Relaxed structures from a DFT study of a Si vacancy near the interface of SiO2 on Si0.75Ge0.25(001) strained to Si

They can include metastable forms and reference structures, such as a clean host or a free molecule. Learned potentials proposed many of the starting structures, and made any amorphous part.

A periodic cell (Ge20H6O69Si112, charge -4), relaxed in r2SCAN:
207
Lattice="10.8886 0 0 0 10.8886 0 0.5327 0.1803 30.2467" pbc="T T T"
O 8.334 2.747 0.247
O 2.834 8.233 0.167
Si 1.69 7.128 0.654
Si 3.95 9.357 0.68
Si 1.327 1.365 0.793
Si 4.512 4.139 0.753
Si 7.499 7.469 0.799
Si 7.295 1.607 0.873
Si 9.435 3.813 0.897
Si 9.185 9.204 0.859
Si 2.842 5.417 1.874
Si 2.868 0.09 2.026
Si 8.304 5.572 2.002
Si 0.127 8.225 2.02
Si 5.608 8.262 1.987
Si 8.385 0.08 2.247
Si 10.884 2.587 2.248
Si 5.816 2.856 2.221
Si 1.471 4.095 3.325
Si 4.227 6.794 3.28
Si 4.279 1.448 3.383
Si 9.733 6.8 3.409
Si 1.499 9.582 3.378
Si 6.882 9.618 3.451
Si 7.242 4.164 3.618
Si 9.529 1.516 3.797
Si 2.859 2.776 4.713
Ge 5.569 5.45 4.74
Si 2.858 8.158 4.682
Si 8.299 8.191 4.718
Ge 10.82 5.203 4.834
Ge 0.114 10.866 4.824
Ge 5.601 0.115 4.879
Si 8.967 3.418 5.483
Ge 7.149 1.628 6.091
Ge 1.443 6.746 6.054
Si 4.162 9.528 6.126
Ge 1.481 1.43 6.174
Si 4.197 4.082 6.151
Ge 6.955 6.834 6.174
Si 9.609 9.5 6.184
Si 10.763 2.788 7.339
Si 8.337 5.218 7.299
Si 5.56 2.723 7.516
Si 2.804 5.416 7.505
Si 10.966 8.101 7.49
Si 5.521 8.195 7.515
Si 2.817 10.875 7.511
Si 8.26 10.914 7.518
Si 9.559 6.68 8.746
Si 4.171 1.376 8.838
Si 1.382 3.984 8.757
Si 6.937 4.1 8.833
Si 1.441 9.483 8.839
Si 9.646 1.373 8.86
Si 4.159 6.808 8.865
Si 6.906 9.535 8.863
Si 8.277 8.117 10.133
Si 2.818 2.732 10.178
Si 8.275 2.737 10.219
Ge 5.535 5.409 10.24
Ge 10.96 5.373 10.181
Si 2.82 8.186 10.231
Ge 5.505 10.904 10.242
Ge 10.952 10.832 10.252
Ge 1.503 1.352 11.621
Si 4.167 4.035 11.632
Si 9.624 4.048 11.644
Ge 1.471 6.761 11.612
Ge 6.943 6.815 11.637
Si 9.56 9.428 11.596
Si 4.135 9.556 11.643
Ge 6.881 1.414 11.667
Si 8.208 10.792 12.949
Si 11.003 2.7 12.994
Si 2.877 5.402 13.014
Si 8.298 5.407 13.044
Si 10.903 8.078 12.964
Si 5.528 8.219 12.952
Si 5.484 2.77 13.114
Si 2.824 10.892 13.091
Si 9.585 1.266 14.214
Si 4.231 6.866 14.321
Si 1.382 9.416 14.274
Si 1.523 4.034 14.364
Si 6.848 9.513 14.39
Si 4.148 1.407 14.522
Si 6.938 4.107 14.454
Si 9.611 6.775 14.454
Si 10.856 10.725 15.55
Si 8.342 2.626 15.653
Si 2.775 8.142 15.654
Ge 11.055 5.386 15.777
Ge 5.737 5.718 15.79
Si 8.239 8.203 15.76
Si 2.999 2.961 15.897
Ge 5.545 10.904 15.875
O 1.036 0.811 16.343
Si 10.042 3.587 16.939
Si 4.181 4.591 17.036
Si 9.371 9.74 17.047
Si 7.272 1.149 17.114
Si 1.788 6.551 17.068
Si 3.93 9.583 17.069
Si 0.782 1.996 17.409
O 2.29 2.609 17.413
Ge 6.906 7.166 17.465
O 3.001 5.589 17.631
O 8.335 10.89 17.649
H 3.01 10.487 17.819
H 9.62 3.94 18.312
O 4.986 3.977 18.334
O 6.789 2.009 18.438
O 1.086 7.2 18.405
O 9.963 8.963 18.392
Si 5.321 8.548 18.587
O 11.214 1.278 18.8
Si 6.295 3.409 19.073
Si 10.611 7.666 19.116
O 7.518 4.481 19.168
O 9.574 6.409 19.182
Si 7.98 6.044 19.353
O 5.91 9.842 19.465
O 4.748 7.532 19.778
Si 10.916 1.253 20.366
O 5.825 3.116 20.589
O 11.033 8.132 20.621
O 9.325 1.183 20.737
O 4.649 0.79 21.048
O 0.653 2.591 21.004
O 7.756 6.346 20.968
Si 5.633 10.401 20.953
O 0.69 10.776 20.96
O 3.253 2.959 21.287
Si 4.571 7.668 21.378
Si 4.726 2.351 21.472
Si 10.927 9.424 21.576
O 7.035 10.885 21.582
O 1.602 4.958 21.695
Si 8.592 0.243 21.845
O 3.052 7.259 21.762
O 4.929 9.2 21.801
Si 1.788 3.339 21.861
O 9.349 9.7 21.852
O 5.537 6.683 22.218
Si 7.044 6.135 22.407
Si 2.345 6.073 22.602
O 7.022 4.572 22.868
O 5.242 2.55 23
O 0.794 9.15 22.97
O 8.749 0.937 23.287
O 1.561 2.833 23.377
O 3.486 5.26 23.408
O 7.735 6.989 23.604
O 1.333 6.699 23.689
Si 6.241 3.521 23.835
H 2.013 3.254 24.117
Si 0.679 8.093 24.183
O 10.029 7.811 24.503
O 7.25 2.578 24.666
Si 8.137 1.224 24.75
O 5.388 4.382 24.905
Si 3.966 5.139 24.943
Si 8.598 7.254 24.956
O 7.229 10.834 25.203
O 1.418 8.674 25.47
O 2.814 4.222 25.618
O 4.113 6.607 25.584
O 9.397 1.495 25.718
O 8.767 5.85 25.749
O 7.962 8.394 25.921
O 5.459 8.88 26.023
H 2.87 10.62 26.132
Si 6.912 9.599 26.228
O 0.822 2.727 26.438
Si 4.57 7.692 26.713
Si 2.153 9.465 26.684
Si 10.202 2.278 26.89
Si 2.093 3.6 26.941
O 9.385 3.651 27.185
Si 9.013 5.233 27.242
O 3.239 8.405 27.296
O 3.176 2.661 27.672
O 5.323 4.2 27.691
O 1.044 9.973 27.731
O 6.983 10.232 27.71
O 5.423 6.866 27.81
O 1.663 4.833 27.864
O 10.236 6.068 27.91
O 5.442 1.485 27.992
O 7.635 5.415 28.044
O 10.351 1.22 28.092
Si 4.647 2.854 28.338
Si 6.063 5.481 28.398
Si 6.192 0.274 28.807
Si 11.083 10.839 28.83
Si 0.6 5.576 28.851
O 1.399 6.789 29.536
O 9.995 9.872 29.511
O 5.105 10.222 29.539
H 7.731 7.484 29.592
O 7.233 0.969 29.8
O 1.192 0.489 29.948
O 4.582 3.126 29.917
O 10.895 4.488 29.857
O 5.846 5.391 29.987
H 2.436 2.604 30.195

A periodic cell (Ge20H6O69Si112, charge -1, net moment 1 μB), relaxed in r2SCAN:
207
Lattice="10.8886 0 0 0 10.8886 0 0.5327 0.1803 30.2467" pbc="T T T"
O 2.757 8.211 0.164
H 1.653 2.58 0.273
O 8.284 2.708 0.257
Si 1.617 7.104 0.635
Si 3.859 9.356 0.638
Si 4.378 4.096 0.704
Si 7.442 7.468 0.729
Si 7.209 1.575 0.817
Si 9.144 9.191 0.83
Si 9.367 3.788 0.897
Si 1.135 1.383 0.969
Si 2.751 5.388 1.877
Si 8.266 5.589 1.934
Si 5.528 8.211 1.904
Si 2.778 0.081 2.029
Si 0.079 8.225 2.012
Si 5.708 2.812 2.141
Si 8.245 0.015 2.215
Si 10.632 2.596 2.464
Si 4.171 6.777 3.237
Si 4.23 1.404 3.358
Si 1.421 4.044 3.352
Si 7.11 4.189 3.441
Si 9.685 6.798 3.378
Si 6.79 9.51 3.4
Si 1.422 9.593 3.383
Si 9.21 1.371 3.932
Si 2.86 2.751 4.708
Ge 5.559 5.461 4.711
Si 2.856 8.185 4.665
Si 8.284 8.178 4.702
Ge 0.084 5.387 4.8
Ge 5.536 10.904 4.809
Ge 10.919 10.87 4.873
Ge 7.296 1.383 5.827
Si 9.494 3.928 5.968
Si 4.254 4.048 6.101
Ge 1.57 6.782 6.108
Ge 6.956 6.825 6.149
Si 4.166 9.493 6.132
Ge 1.505 1.398 6.156
Si 9.65 9.402 6.207
Si 5.779 2.719 7.32
Si 8.372 5.387 7.444
Si 10.96 2.778 7.464
Si 2.924 5.399 7.51
Si 0.184 8.105 7.523
Si 5.56 8.188 7.513
Si 2.872 10.88 7.506
Si 8.342 10.858 7.495
Si 4.33 1.387 8.725
Si 1.529 4.036 8.83
Si 7.013 4.063 8.821
Si 9.689 6.755 8.838
Si 9.678 1.363 8.859
Si 4.232 6.807 8.881
Si 1.519 9.507 8.865
Si 6.95 9.53 8.854
Si 2.973 2.724 10.155
Si 8.339 2.728 10.243
Ge 5.618 5.404 10.229
Ge 11.049 5.38 10.233
Si 2.884 8.184 10.249
Si 8.341 8.151 10.166
Ge 5.564 10.909 10.22
Ge 11.03 10.86 10.254
Ge 1.613 1.363 11.599
Si 4.256 4.049 11.638
Ge 1.541 6.779 11.644
Ge 7.021 6.811 11.638
Si 9.63 9.466 11.603
Si 4.208 9.56 11.639
Ge 6.93 1.407 11.666
Si 9.698 4.043 11.662
Si 5.6 8.22 12.948
Si 11.103 2.701 12.986
Si 2.951 5.415 13.023
Si 10.966 8.1 12.975
Si 8.262 10.812 12.953
Si 5.568 2.772 13.123
Si 8.376 5.418 13.053
Si 2.9 10.896 13.092
Si 9.662 1.277 14.202
Si 4.305 6.876 14.33
Si 1.453 9.43 14.279
Si 1.595 4.044 14.369
Si 6.914 9.513 14.394
Si 4.217 1.41 14.529
Si 7.012 4.126 14.462
Si 9.674 6.792 14.466
Si 10.927 10.74 15.561
Si 8.415 2.639 15.65
Si 2.835 8.147 15.661
Ge 11.126 5.401 15.774
Ge 5.801 5.729 15.812
Si 8.289 8.2 15.785
Si 3.053 2.962 15.919
Ge 5.613 10.906 15.873
O 1.085 0.863 16.321
Si 10.1 3.617 16.943
Si 7.335 1.16 17.114
Si 4.237 4.595 17.053
Si 1.841 6.567 17.089
Si 3.983 9.601 17.059
Si 9.439 9.743 17.061
Si 0.828 2.01 17.435
O 2.339 2.622 17.423
Ge 6.95 7.174 17.495
O 3.058 5.602 17.623
O 8.401 10.902 17.627
H 3.05 10.528 17.759
O 5.048 3.985 18.332
H 9.651 3.999 18.295
O 6.845 2.023 18.417
O 1.124 7.201 18.412
O 10.023 8.967 18.391
Si 5.341 8.562 18.602
O 0.335 1.256 18.783
Si 6.348 3.409 19.089
Si 10.659 7.677 19.147
O 7.572 4.481 19.166
O 9.61 6.428 19.198
Si 8.027 6.039 19.386
O 5.923 9.863 19.448
O 4.748 7.545 19.763
Si 10.93 1.268 20.366
O 5.864 3.102 20.588
O 11.076 8.157 20.638
O 9.338 1.208 20.73
O 0.675 2.63 20.933
Si 5.631 10.427 20.943
O 4.636 0.808 21.015
O 7.765 6.345 20.98
O 0.704 10.8 20.976
O 3.268 3.017 21.221
Si 4.565 7.685 21.372
Si 4.718 2.369 21.45
Si 10.934 9.452 21.596
O 7.034 10.919 21.55
O 1.586 4.991 21.691
Si 8.591 0.261 21.828
Si 1.8 3.371 21.816
O 3.047 7.279 21.753
O 4.932 9.217 21.777
O 9.346 9.716 21.818
O 5.531 6.693 22.197
Si 7.028 6.134 22.416
Si 2.334 6.101 22.604
O 6.988 4.574 22.871
O 5.2 2.563 22.987
O 0.76 9.182 23.01
O 8.729 0.935 23.283
O 1.581 2.813 23.314
O 3.469 5.267 23.402
O 7.707 6.981 23.621
O 1.351 6.741 23.709
Si 6.201 3.521 23.832
H 2.017 3.225 24.067
Si 0.65 8.109 24.21
O 10.007 7.775 24.514
Si 8.075 1.206 24.729
O 7.206 2.569 24.657
O 5.349 4.373 24.916
Si 3.923 5.123 24.939
Si 8.569 7.249 24.969
O 7.153 10.818 25.163
O 1.328 8.703 25.532
O 2.765 4.197 25.606
O 4.038 6.58 25.611
O 9.307 1.445 25.743
O 8.716 5.858 25.796
O 7.933 8.401 25.924
O 5.412 8.842 25.992
H 2.831 10.642 26.129
Si 6.851 9.584 26.186
O 0.724 2.724 26.375
Si 4.51 7.683 26.704
Si 2.122 9.493 26.703
Si 10.124 2.264 26.867
Si 1.993 3.582 26.892
O 9.305 3.625 27.201
Si 8.913 5.199 27.267
O 3.204 8.425 27.308
O 3.028 2.62 27.674
O 5.166 4.19 27.698
O 6.889 10.225 27.677
O 1.551 4.807 27.834
O 5.35 6.865 27.829
O 1.084 10.027 27.824
O 5.337 1.486 27.989
O 10.1 6.007 28.04
O 10.315 1.241 28.103
O 7.518 5.343 28.057
Si 4.5 2.832 28.315
Si 5.947 5.456 28.38
Si 6.103 0.266 28.756
Si 11.052 10.886 28.85
Si 0.524 5.511 28.868
H 7.74 7.419 29.526
O 9.964 9.892 29.521
O 5.019 10.229 29.527
O 1.323 6.734 29.557
O 7.161 0.94 29.762
O 4.396 3.092 29.907
O 10.926 4.405 29.934
O 1.06 0.58 30.047
O 5.723 5.356 29.983

A periodic cell (Ge20H6O69Si112), relaxed in r2SCAN:
207
Lattice="10.8886 0 0 0 10.8886 0 0.5327 0.1803 30.2467" pbc="T T T"
O 2.814 8.173 0.148
O 8.349 2.648 0.301
H 1.527 2.647 0.538
Si 1.703 7.023 0.578
Si 3.894 9.335 0.623
Si 4.411 4.029 0.666
Si 7.451 7.439 0.713
Si 9.189 9.114 0.811
Si 7.401 1.456 0.94
Si 9.404 3.756 0.943
Si 1.042 1.368 1.111
Si 2.828 5.36 1.864
Si 8.264 5.565 1.914
Si 0.124 8.095 1.931
Si 5.578 8.242 1.921
Si 2.759 0.035 2.005
Si 5.708 2.676 2.075
Si 8.619 10.798 2.396
Si 10.523 2.603 2.683
Si 4.209 6.779 3.22
Si 4.193 1.372 3.339
Si 1.431 4.068 3.325
Si 7.004 4.162 3.336
Si 1.429 9.482 3.301
Si 9.675 6.779 3.361
Si 6.895 9.547 3.389
Ge 10.649 10.802 4.401
Si 8.642 2.868 4.473
Si 2.891 8.186 4.642
Si 2.817 2.738 4.676
Ge 5.511 5.423 4.709
Si 8.252 8.129 4.7
Ge 5.563 0.035 4.759
Ge 0.177 5.477 4.773
Ge 1.308 1.329 5.912
Ge 7.14 1.466 5.935
Si 4.173 4.045 6.102
Si 9.682 4.123 6.141
Ge 6.897 6.807 6.126
Ge 1.583 6.87 6.125
Si 4.17 9.533 6.097
Si 9.58 9.476 6.087
Si 5.652 2.75 7.387
Si 2.75 10.89 7.381
Si 11.002 2.714 7.466
Si 2.885 5.433 7.507
Si 8.285 5.438 7.489
Si 0.132 8.201 7.457
Si 5.524 8.202 7.493
Si 8.306 10.902 7.452
Si 4.19 1.392 8.692
Si 1.508 4.053 8.82
Si 6.948 4.074 8.847
Si 9.654 6.824 8.802
Si 1.476 9.54 8.832
Si 6.915 9.56 8.815
Si 9.636 1.375 8.85
Si 4.201 6.831 8.875
Si 2.916 2.741 10.167
Si 8.296 2.74 10.238
Ge 5.577 5.438 10.242
Ge 10.998 5.41 10.192
Si 2.839 8.209 10.223
Si 8.297 8.189 10.15
Ge 5.488 10.921 10.167
Ge 10.993 10.879 10.243
Ge 1.558 1.384 11.603
Ge 6.865 1.414 11.632
Si 4.215 4.068 11.634
Si 9.654 4.073 11.64
Ge 1.5 6.796 11.616
Ge 6.986 6.845 11.632
Si 9.594 9.486 11.592
Si 4.163 9.577 11.62
Si 5.56 8.247 12.938
Si 8.21 10.83 12.93
Si 11.053 2.731 12.977
Si 2.907 5.436 13.009
Si 8.337 5.442 13.04
Si 10.928 8.113 12.96
Si 5.529 2.784 13.11
Si 2.859 10.913 13.079
Si 9.61 1.298 14.182
Si 4.27 6.892 14.314
Si 1.416 9.444 14.265
Si 1.555 4.065 14.357
Si 6.974 4.143 14.447
Si 6.876 9.533 14.388
Si 4.18 1.422 14.519
Si 9.64 6.809 14.456
Si 10.886 10.76 15.543
Si 8.375 2.656 15.64
Si 2.802 8.162 15.645
Ge 11.088 5.415 15.767
Ge 5.77 5.747 15.798
Si 8.257 8.218 15.774
Si 3.02 2.981 15.902
Ge 5.573 10.919 15.872
O 1.042 0.888 16.294
Si 10.065 3.628 16.934
Si 4.209 4.609 17.041
Si 7.298 1.176 17.109
Si 1.81 6.581 17.073
Si 3.947 9.604 17.058
Si 9.409 9.76 17.055
Si 0.798 2.022 17.426
O 2.307 2.638 17.4
Ge 6.929 7.185 17.486
O 3.028 5.617 17.603
O 8.369 10.919 17.611
H 3.009 10.531 17.75
O 5.023 4 18.314
H 9.612 4.015 18.281
O 6.815 2.039 18.41
O 1.102 7.225 18.39
O 9.999 8.986 18.381
Si 5.317 8.563 18.598
O 11.217 1.268 18.779
Si 6.322 3.428 19.082
O 7.548 4.498 19.146
Si 10.643 7.699 19.14
O 9.594 6.449 19.184
Si 8.015 6.049 19.384
O 5.894 9.877 19.424
O 4.76 7.538 19.767
Si 10.934 1.278 20.367
O 5.842 3.13 20.582
O 11.082 8.173 20.625
O 9.343 1.211 20.727
O 0.677 2.644 20.931
Si 5.625 10.435 20.928
O 4.638 0.821 21.007
O 7.769 6.34 20.98
O 0.713 10.812 20.975
O 3.264 3.026 21.248
Si 4.58 7.686 21.379
Si 4.718 2.377 21.457
O 7.041 10.908 21.515
Si 10.949 9.46 21.597
O 1.583 5.001 21.734
Si 8.593 0.253 21.814
Si 1.792 3.378 21.834
O 3.066 7.271 21.758
O 4.933 9.225 21.767
O 9.359 9.715 21.815
O 5.556 6.711 22.215
Si 7.046 6.13 22.425
Si 2.357 6.106 22.631
O 7.003 4.568 22.877
O 5.226 2.551 22.987
O 0.783 9.188 23.009
O 8.711 0.915 23.273
O 1.563 2.808 23.326
O 3.496 5.265 23.416
O 7.747 6.962 23.631
Si 6.225 3.507 23.836
O 1.414 6.772 23.757
H 2.001 3.224 24.075
Si 0.688 8.137 24.231
O 10.046 7.781 24.52
Si 8.094 1.187 24.73
O 7.227 2.553 24.67
O 5.374 4.351 24.927
Si 3.956 5.112 24.949
Si 8.617 7.234 24.972
O 7.184 10.805 25.21
O 2.791 4.195 25.621
O 4.099 6.566 25.628
O 1.337 8.758 25.562
O 9.357 1.416 25.708
O 8.788 5.842 25.799
O 7.975 8.371 25.941
O 5.462 8.84 26.077
Si 6.915 9.565 26.231
H 2.915 10.625 26.183
O 0.809 2.614 26.368
Si 4.558 7.656 26.737
Si 2.177 9.489 26.743
Si 10.183 2.212 26.835
Si 2.088 3.461 26.88
O 9.382 3.584 27.172
Si 8.993 5.157 27.252
O 3.233 8.38 27.328
O 3.194 2.484 27.555
O 5.265 4.138 27.7
O 7.018 10.192 27.732
O 1.637 4.595 27.927
O 5.4 6.818 27.855
O 1.19 10.044 27.911
O 10.21 5.917 28.032
O 10.326 1.194 28.084
O 7.606 5.317 28.064
O 5.572 1.504 28.161
Si 4.594 2.783 28.311
Si 6.029 5.412 28.377
Si 6.267 0.203 28.854
Si 0.613 5.402 28.875
Si 11.079 10.883 28.875
O 1.448 6.639 29.494
H 7.724 7.387 29.518
O 10.004 9.856 29.522
O 5.102 10.191 29.536
O 4.29 3.107 29.87
O 7.345 0.705 29.962
O 10.981 4.381 30.016
O 5.8 5.282 29.985
O 0.98 0.66 30.117

A periodic cell (Ge20H6O69Si112), relaxed in r2SCAN:
207
Lattice="10.8886 0 0 0 10.8886 0 0.5327 0.1803 30.2467" pbc="T T T"
O 2.842 8.258 0.17
O 8.357 2.756 0.257
Si 1.7 7.145 0.603
Si 3.956 9.385 0.644
Si 4.553 4.17 0.725
Si 1.337 1.373 0.767
Si 7.305 1.62 0.84
Si 9.457 3.843 0.844
Si 7.498 7.503 0.796
Si 9.212 9.238 0.865
Si 2.866 5.444 1.845
Si 2.88 0.115 2.016
Si 8.346 5.608 1.971
Si 0.153 8.246 2.003
Si 5.607 8.291 1.973
Si 10.926 2.663 2.222
Si 5.847 2.857 2.224
Si 8.359 0.109 2.271
Si 4.226 6.822 3.24
Si 1.512 4.133 3.306
Si 1.51 9.605 3.344
Si 4.29 1.466 3.369
Si 9.758 6.835 3.383
Si 6.873 9.624 3.456
Si 7.235 4.242 3.581
Si 9.639 1.511 3.737
Si 2.87 2.793 4.695
Ge 5.542 5.47 4.748
Si 2.849 8.161 4.683
Si 8.31 8.198 4.701
Ge 10.835 5.231 4.779
Ge 5.596 0.132 4.864
Ge 0.122 10.842 4.867
Si 8.989 3.481 5.49
Ge 1.517 1.409 6.135
Ge 7.136 1.605 6.128
Si 4.195 4.073 6.147
Ge 1.438 6.734 6.062
Ge 6.935 6.849 6.129
Si 4.169 9.527 6.111
Si 9.592 9.482 6.196
Si 10.779 2.692 7.35
Si 8.238 5.227 7.337
Si 5.529 2.702 7.525
Si 2.804 5.406 7.499
Si 10.965 8.09 7.487
Si 5.499 8.178 7.529
Si 2.816 10.843 7.531
Si 8.231 10.876 7.533
Si 1.359 4.008 8.741
Si 9.589 6.652 8.736
Si 4.149 1.351 8.844
Si 1.432 9.464 8.845
Si 9.595 1.335 8.877
Si 6.898 4.041 8.861
Si 4.143 6.792 8.867
Si 6.879 9.504 8.872
Si 8.251 8.063 10.129
Si 2.771 2.7 10.175
Ge 10.949 5.355 10.206
Si 2.805 8.166 10.25
Si 8.255 2.708 10.263
Ge 5.522 5.415 10.255
Ge 10.963 10.823 10.257
Ge 5.485 10.88 10.253
Ge 1.49 1.332 11.641
Si 4.138 4.022 11.613
Ge 1.458 6.746 11.621
Si 9.549 9.401 11.565
Ge 6.852 1.381 11.68
Si 9.613 4.028 11.665
Ge 6.937 6.793 11.658
Si 4.124 9.531 11.654
Si 8.188 10.762 12.933
Si 10.997 2.681 13.012
Si 2.865 5.394 13.018
Si 10.892 8.066 12.965
Si 5.52 8.201 12.967
Si 5.468 2.749 13.109
Si 8.294 5.395 13.062
Si 2.818 10.872 13.105
Si 9.571 1.235 14.202
Si 4.23 6.843 14.332
Si 1.377 9.395 14.28
Si 1.516 4.023 14.369
Si 6.842 9.494 14.4
Si 4.14 1.385 14.532
Si 6.921 4.101 14.455
Si 9.602 6.769 14.466
Si 8.324 2.605 15.639
Si 10.858 10.716 15.563
Si 2.773 8.123 15.662
Ge 11.052 5.38 15.779
Ge 5.734 5.71 15.818
Si 8.228 8.186 15.781
Si 2.988 2.95 15.912
Ge 5.542 10.887 15.881
O 1.023 0.845 16.302
Si 10.021 3.583 16.923
Si 7.263 1.14 17.124
Si 4.176 4.571 17.062
Si 1.78 6.542 17.086
Si 3.919 9.576 17.071
Si 9.376 9.726 17.068
Si 0.764 1.989 17.421
O 2.269 2.611 17.407
Ge 6.896 7.163 17.487
O 2.992 5.575 17.622
O 8.334 10.883 17.624
H 2.977 10.504 17.755
O 4.984 3.957 18.338
H 9.564 3.954 18.275
O 6.784 2.006 18.424
O 1.077 7.201 18.397
O 9.961 8.95 18.393
Si 5.301 8.554 18.614
O 11.183 1.248 18.777
Si 6.295 3.397 19.094
O 7.516 4.474 19.142
Si 10.61 7.658 19.139
O 9.572 6.4 19.157
Si 7.988 6.025 19.364
O 5.891 9.854 19.452
O 4.731 7.525 19.77
Si 10.923 1.24 20.367
O 5.84 3.105 20.601
O 11.033 8.123 20.63
O 9.335 1.175 20.735
O 0.706 10.762 20.941
O 0.681 2.587 20.952
O 7.75 6.35 20.953
Si 5.635 10.401 20.964
O 4.658 0.791 21.06
O 3.269 2.971 21.285
Si 4.559 7.66 21.383
Si 4.732 2.351 21.495
Si 10.943 9.423 21.589
O 7.05 10.866 21.566
O 1.599 4.952 21.701
Si 8.602 0.237 21.85
Si 1.793 3.333 21.848
O 3.042 7.252 21.759
O 4.932 9.189 21.789
O 9.367 9.7 21.864
O 5.532 6.668 22.2
Si 7.041 6.134 22.403
Si 2.34 6.067 22.61
O 7.039 4.573 22.858
O 5.253 2.559 23.017
O 0.819 9.148 22.976
O 8.748 0.943 23.287
O 1.55 2.803 23.353
O 3.491 5.262 23.415
O 7.728 7.002 23.591
O 1.342 6.696 23.708
Si 6.261 3.532 23.839
H 2.023 3.202 24.091
Si 0.683 8.091 24.187
O 10.029 7.817 24.497
Si 8.143 1.237 24.748
O 7.269 2.596 24.681
O 5.422 4.41 24.911
Si 3.988 5.144 24.939
Si 8.597 7.265 24.935
O 7.232 10.852 25.214
O 1.396 8.671 25.496
O 2.864 4.195 25.629
O 4.112 6.604 25.61
O 9.403 1.495 25.732
O 8.758 5.859 25.739
O 7.958 8.393 25.918
O 5.454 8.899 26.034
Si 6.916 9.604 26.21
H 2.839 10.644 26.154
O 0.84 2.729 26.452
Si 4.566 7.709 26.71
Si 2.144 9.467 26.687
Si 10.212 2.293 26.876
Si 2.114 3.603 26.931
O 9.405 3.668 27.203
Si 9.012 5.246 27.217
O 3.24 8.422 27.314
O 3.171 2.681 27.737
O 5.322 4.227 27.724
O 6.995 10.229 27.713
O 1.681 4.853 27.847
O 5.425 6.901 27.836
O 1.047 9.96 27.777
O 10.228 6.089 27.914
O 5.471 1.519 28.011
O 10.363 1.252 28.113
O 7.651 5.434 28.063
Si 4.658 2.876 28.347
Si 6.078 5.518 28.383
Si 6.212 0.284 28.775
Si 0.611 5.596 28.798
Si 11.081 10.861 28.816
O 1.397 6.809 29.524
O 9.975 9.925 29.548
O 5.112 10.257 29.54
H 7.78 7.486 29.592
O 7.245 0.947 29.823
O 10.937 4.519 29.855
O 1.167 0.489 29.991
O 4.622 3.129 29.953
O 5.88 5.427 29.998
H 2.424 2.64 30.192
